Relaxed surfaces of MnV2O6 (C2/m)

Miller indices refer to the conventional cell with roughly a = 9.3 Å, b = 3.5 Å, c = 6.8 Å, beta = 112.7°. A slab's termination, or an adsorbate's site, needn't be the most stable one. Unless it was free, the lattice is the bulk crystal's, which may come from another functional.

A (201) slab with O added as an adsorbate (Mn6O37V12, net moment 28 μB), relaxed in r2SCAN+U with the first 16 atoms held:
55
Lattice="7.0108 0 0 -1.7527 9.5721 0 0 0 24.072" pbc="T T F"
O -0.007 9.082 6.05
O 3.5 9.084 6.051
O 1.746 4.298 7.233
O 5.252 4.298 7.232
O -0.006 6.368 7.444
O 3.499 6.368 7.444
V -0.006 8.553 7.529
V 3.499 8.553 7.529
V 1.746 5.849 7.844
V 5.251 5.849 7.844
O 1.746 7.954 7.768
O 5.252 7.953 7.77
Mn 1.746 2.508 8.237
Mn 5.252 2.508 8.234
O 1.744 0.474 8.505
O 5.25 0.474 8.506
O 3.517 2.844 9.175
O -0.003 2.857 9.16
O 1.794 5.616 9.492
O 5.071 5.64 9.485
O 0.032 7.939 10.08
O 3.543 7.923 10.087
V 0.032 9.532 10.492
V 3.539 9.519 10.518
O 0.041 0.417 10.691
O 3.528 0.404 10.679
O 1.784 2.143 10.84
Mn 3.488 6.096 10.834
O 5.285 2.151 10.896
V 0.032 2.677 10.92
V 3.532 2.671 10.933
Mn 0.335 6.189 11.057
O 0.071 4.22 11.476
O 3.527 4.236 11.465
O 2.128 6.508 11.931
O 5.327 6.492 11.94
O 0.044 9.405 12.47
O 3.559 9.464 12.48
O 3.505 2.039 12.905
O 0.127 2.055 12.911
Mn 3.549 0.044 13.089
Mn 0.061 0.112 13.079
O 5.349 4.017 13.566
V 5.349 6.399 13.615
O 1.86 4.244 13.742
V 0.086 3.606 13.903
V 3.611 3.58 13.923
O 0.002 5.788 13.969
O 3.763 5.765 14.129
O 1.811 8.032 14.066
O 5.332 8.034 14.058
V 1.881 6.296 14.272
O 3.643 3.012 15.378
O 0.057 3.07 15.372
O 1.835 6.161 15.832
